Relaxed surfaces of Cs4AlGaBi4 (Pnma)

Miller indices refer to the conventional cell with roughly a = 18.6 Å, b = 11.4 Å, c = 8.7 Å. A slab's termination, or an adsorbate's site, needn't be the most stable one. Unless it was free, the lattice is the bulk crystal's, which may come from another functional.

A (100) slab (4 Al, 16 Bi, 16 Cs and 4 Ga atoms), relaxed in r2SCAN:
40
Lattice="8.6768 0 0 0 11.5099 0 0 0 33.7944" pbc="T T F"
Bi 6.939 2.877 8.441
Bi 3.894 2.877 8.494
Cs 1.074 5.769 9.745
Cs 1.074 11.496 9.745
Cs 5.485 6.113 10.082
Cs 5.485 11.152 10.082
Ga 7.455 2.877 11.046
Al 3.436 2.877 11.13
Bi 3.147 8.632 11.791
Bi 7.607 8.632 12.174
Bi 1.071 2.877 12.473
Bi 5.493 2.877 12.852
Al 5.229 8.632 13.499
Ga 1.206 8.632 13.602
Cs 7.658 0.293 14.761
Cs 3.179 0.568 14.802
Cs 3.179 5.187 14.802
Cs 7.658 5.462 14.761
Bi 1.71 8.632 16.224
Bi 4.796 8.632 16.158
Bi 0.458 2.877 17.636
Bi 6.048 2.877 17.57
Cs 3.32 6.048 19.033
Cs 7.518 6.323 18.992
Cs 7.518 10.941 18.992
Cs 3.32 11.217 19.033
Ga 5.544 2.877 20.193
Al 0.89 2.877 20.295
Bi 1.155 8.632 20.943
Bi 5.409 8.632 21.321
Bi 3.269 2.877 21.621
Bi 7.486 2.877 22.004
Ga 3.116 8.632 22.748
Al 7.775 8.632 22.665
Cs 1.146 0.358 23.713
Cs 1.146 5.397 23.713
Cs 5.413 0.014 24.05
Cs 5.413 5.741 24.05
Bi 8.232 8.632 25.301
Bi 2.601 8.632 25.353

A (210) slab (8 Al, 32 Bi, 32 Cs and 8 Ga atoms), relaxed in r2SCAN:
80
Lattice="8.6768 0 0 0 29.5217 0 0 0 28.1262" pbc="T T F"
Bi 3.232 3.553 8.12
Bi 1.107 18.314 8.12
Cs 1.074 7.005 8.335
Cs 3.264 21.766 8.335
Cs 5.433 6.87 8.403
Cs 7.582 21.631 8.403
Cs 1.083 14.036 8.484
Cs 3.256 28.797 8.484
Bi 7.613 3.634 8.709
Bi 5.402 18.394 8.709
Cs 5.388 14.398 8.979
Cs 7.627 29.159 8.979
Bi 3.886 10.647 9.088
Bi 6.949 10.643 9.053
Bi 0.453 25.408 9.088
Bi 6.067 25.404 9.053
Ga 1.266 2.727 9.715
Al 5.25 2.749 9.688
Ga 3.072 17.488 9.715
Al 7.765 17.509 9.688
Ga 7.466 9.035 11.113
Ga 5.549 23.796 11.113
Al 3.408 9.013 11.161
Al 0.931 23.774 11.161
Bi 1.725 1.047 11.769
Bi 4.814 1.058 11.762
Bi 2.614 15.808 11.769
Bi 8.201 15.819 11.762
Bi 1.075 8.048 12.143
Bi 3.263 22.809 12.143
Bi 5.468 7.896 12.467
Cs 1.033 12.101 12.46
Bi 7.547 22.657 12.467
Cs 3.306 26.862 12.46
Cs 7.638 4.549 12.597
Cs 5.499 12.182 12.594
Cs 5.378 19.309 12.597
Cs 7.516 26.943 12.594
Cs 3.212 4.701 12.699
Cs 1.126 19.462 12.699
Cs 7.55 1.085 15.427
Cs 5.465 15.846 15.427
Cs 3.299 1.237 15.529
Cs 3.178 8.365 15.532
Cs 1.039 15.998 15.529
Cs 1.161 23.125 15.532
Cs 7.644 8.446 15.666
Bi 3.209 12.651 15.659
Cs 5.371 23.206 15.666
Bi 1.129 27.412 15.659
Bi 7.602 12.499 15.983
Bi 5.413 27.26 15.983
Bi 0.475 4.728 16.365
Bi 6.063 4.739 16.357
Bi 3.863 19.489 16.365
Bi 6.952 19.5 16.357
Ga 1.211 11.511 17.013
Al 5.269 11.533 16.965
Ga 3.127 26.272 17.013
Al 7.746 26.294 16.965
Al 0.912 3.037 18.438
Ga 5.604 3.059 18.411
Al 3.427 17.798 18.438
Ga 7.411 17.82 18.411
Bi 4.791 9.9 19.038
Bi 8.224 24.661 19.038
Cs 3.288 6.149 19.147
Bi 1.728 9.904 19.073
Cs 1.05 20.91 19.147
Bi 2.61 24.665 19.073
Bi 3.275 2.152 19.417
Bi 1.064 16.913 19.417
Cs 7.594 6.511 19.642
Cs 5.421 21.271 19.642
Cs 3.244 13.677 19.723
Cs 1.094 28.438 19.723
Cs 7.603 13.542 19.791
Cs 5.413 28.303 19.791
Bi 7.57 2.233 20.007
Bi 5.445 16.993 20.007

A (310) slab (8 Al, 32 Bi, 32 Cs and 8 Ga atoms), relaxed in r2SCAN with the first 36 atoms held:
80
Lattice="8.6768 0 0 0 39.1653 0 0 0 29.3984" pbc="T T F"
Cs 3.203 17.929 12.536
Cs 7.636 18.135 12.576
Bi 2.631 34.7 12.87
Bi 8.219 34.707 12.856
Cs 5.379 38.345 12.911
Cs 1.135 38.493 13.061
Al 5.266 21.448 13.238
Ga 1.217 21.43 13.272
Al 3.411 27.865 13.444
Ga 7.46 27.883 13.411
Cs 7.541 10.82 13.622
Cs 3.298 10.968 13.771
Bi 0.458 14.605 13.826
Bi 6.045 14.613 13.812
Cs 1.04 31.178 14.107
Cs 5.474 31.384 14.147
Bi 1.122 7.746 14.446
Bi 5.417 7.59 14.737
Bi 1.078 27.214 14.661
Bi 5.461 27.057 14.953
Cs 1.135 3.42 15.251
Cs 5.379 3.626 15.292
Bi 1.707 20.191 15.586
Bi 4.797 20.199 15.572
Cs 7.636 23.836 15.627
Cs 3.203 23.984 15.777
Ga 3.122 6.921 15.988
Al 7.749 6.939 15.954
Ga 5.555 13.374 16.126
Al 0.927 13.356 16.16
Cs 5.474 35.476 16.338
Bi 3.88 0.097 16.542
Bi 6.97 0.104 16.528
Cs 1.04 35.624 16.487
Cs 3.298 16.669 16.823
Cs 7.541 16.875 16.863
Cs 7.585 0.508 8.378
Cs 3.265 0.785 8.398
Bi 0.433 4.242 8.506
Bi 6.072 4.239 8.476
Bi 1.127 36.438 8.786
Bi 5.411 36.606 9.328
Cs 1.099 32.441 9.896
Cs 5.399 32.786 10.288
Ga 3.087 35.935 10.52
Al 7.78 35.957 10.485
Al 0.907 3.024 10.833
Ga 5.557 3.039 10.78
Cs 3.231 6.18 10.874
Cs 5.426 25.248 11.1
Cs 1.065 25.456 11.074
Bi 3.886 29.041 11.088
Bi 6.95 29.03 11.068
Cs 7.521 6.248 11.61
Bi 3.211 22.025 11.597
Bi 3.256 2.458 12.075
Bi 7.601 22.157 12.08
Bi 7.54 2.272 12.395
Bi 3.202 32.532 17.003
Bi 3.263 12.647 17.318
Bi 7.595 32.345 17.323
Bi 7.549 12.779 17.801
Cs 3.182 28.556 17.789
Bi 2.611 5.774 18.33
Bi 8.224 5.763 18.311
Cs 5.404 9.348 18.324
Cs 1.088 9.556 18.299
Cs 7.57 28.624 18.524
Ga 1.218 31.765 18.618
Al 5.246 31.78 18.565
Al 3.441 38.013 18.913
Ga 7.425 38.034 18.879
Cs 1.06 2.018 19.111
Cs 5.438 2.362 19.502
Bi 1.073 37.364 20.07
Bi 5.466 37.531 20.612
Bi 1.733 30.565 20.922
Bi 4.771 30.562 20.893
Cs 7.603 34.019 21
Cs 3.247 34.296 21.021

A (110) slab (8 Al, 32 Bi, 32 Cs and 8 Ga atoms), relaxed in r2SCAN with the first 60 atoms held:
80
Lattice="8.6768 0 0 0 21.7739 0 0 0 39.1449" pbc="T T F"
Bi 0.458 20.666 12.536
Bi 6.045 20.68 12.527
Cs 3.203 2.417 13.075
Cs 7.636 2.575 13.213
Cs 5.379 13.838 13.817
Al 0.927 18.419 13.935
Ga 5.555 18.451 13.915
Cs 1.135 13.892 14.02
Bi 3.216 6.568 14.535
Bi 7.599 6.287 14.71
Bi 3.26 17.247 14.665
Bi 7.555 16.967 14.839
Al 5.266 5.115 15.44
Cs 5.474 9.643 15.355
Ga 1.217 5.083 15.46
Cs 1.04 9.696 15.558
Cs 3.298 20.959 16.162
Cs 7.541 21.118 16.299
Bi 1.707 2.855 16.847
Bi 4.797 2.868 16.839
Bi 3.88 12.821 17.421
Bi 6.97 12.835 17.412
Cs 1.135 16.346 17.96
Cs 5.379 16.504 18.098
Cs 7.636 5.993 18.702
Al 3.411 10.574 18.82
Ga 7.46 10.607 18.8
Cs 3.203 6.047 18.905
Bi 1.122 20.497 19.42
Bi 1.078 9.402 19.55
Bi 5.417 20.216 19.595
Bi 5.461 9.122 19.725
Cs 7.541 1.798 20.24
Ga 3.122 19.012 20.345
Al 7.749 19.044 20.325
Cs 3.298 1.851 20.443
Cs 1.04 13.114 21.047
Cs 5.474 13.273 21.185
Bi 2.631 16.784 21.733
Bi 8.219 16.798 21.724
Bi 0.458 4.976 22.306
Bi 6.045 4.99 22.298
Cs 3.203 8.501 22.845
Cs 7.636 8.659 22.983
Cs 5.379 19.922 23.587
Al 0.927 2.729 23.705
Ga 5.555 2.762 23.685
Cs 1.135 19.976 23.79
Bi 3.216 12.652 24.306
Bi 3.26 1.557 24.435
Bi 7.599 12.372 24.48
Bi 7.555 1.277 24.61
Cs 5.474 15.727 25.125
Ga 1.217 11.167 25.23
Al 5.266 11.2 25.21
Cs 1.04 15.78 25.328
Cs 3.298 5.27 25.932
Cs 7.541 5.428 26.07
Bi 1.707 8.939 26.618
Bi 4.797 8.953 26.609
Cs 1.238 11.259 8.226
Bi 5.401 14.227 9.619
Bi 1.128 14.741 9.841
Al 7.702 13.246 10.605
Cs 7.46 17.498 10.566
Ga 3.169 13.215 10.667
Cs 3.33 17.692 10.701
Cs 0.935 7.48 11.603
Bi 2.626 10.91 11.938
Bi 8.213 10.947 11.919
Bi 3.875 18.671 27.226
Bi 6.964 18.709 27.207
Cs 5.273 0.365 27.542
Cs 7.668 11.927 28.444
Al 3.364 16.372 28.54
Ga 7.507 16.403 28.478
Cs 3.121 12.121 28.579
Bi 5.467 14.878 29.304
Bi 1.062 15.391 29.526
Cs 5.577 18.36 30.919
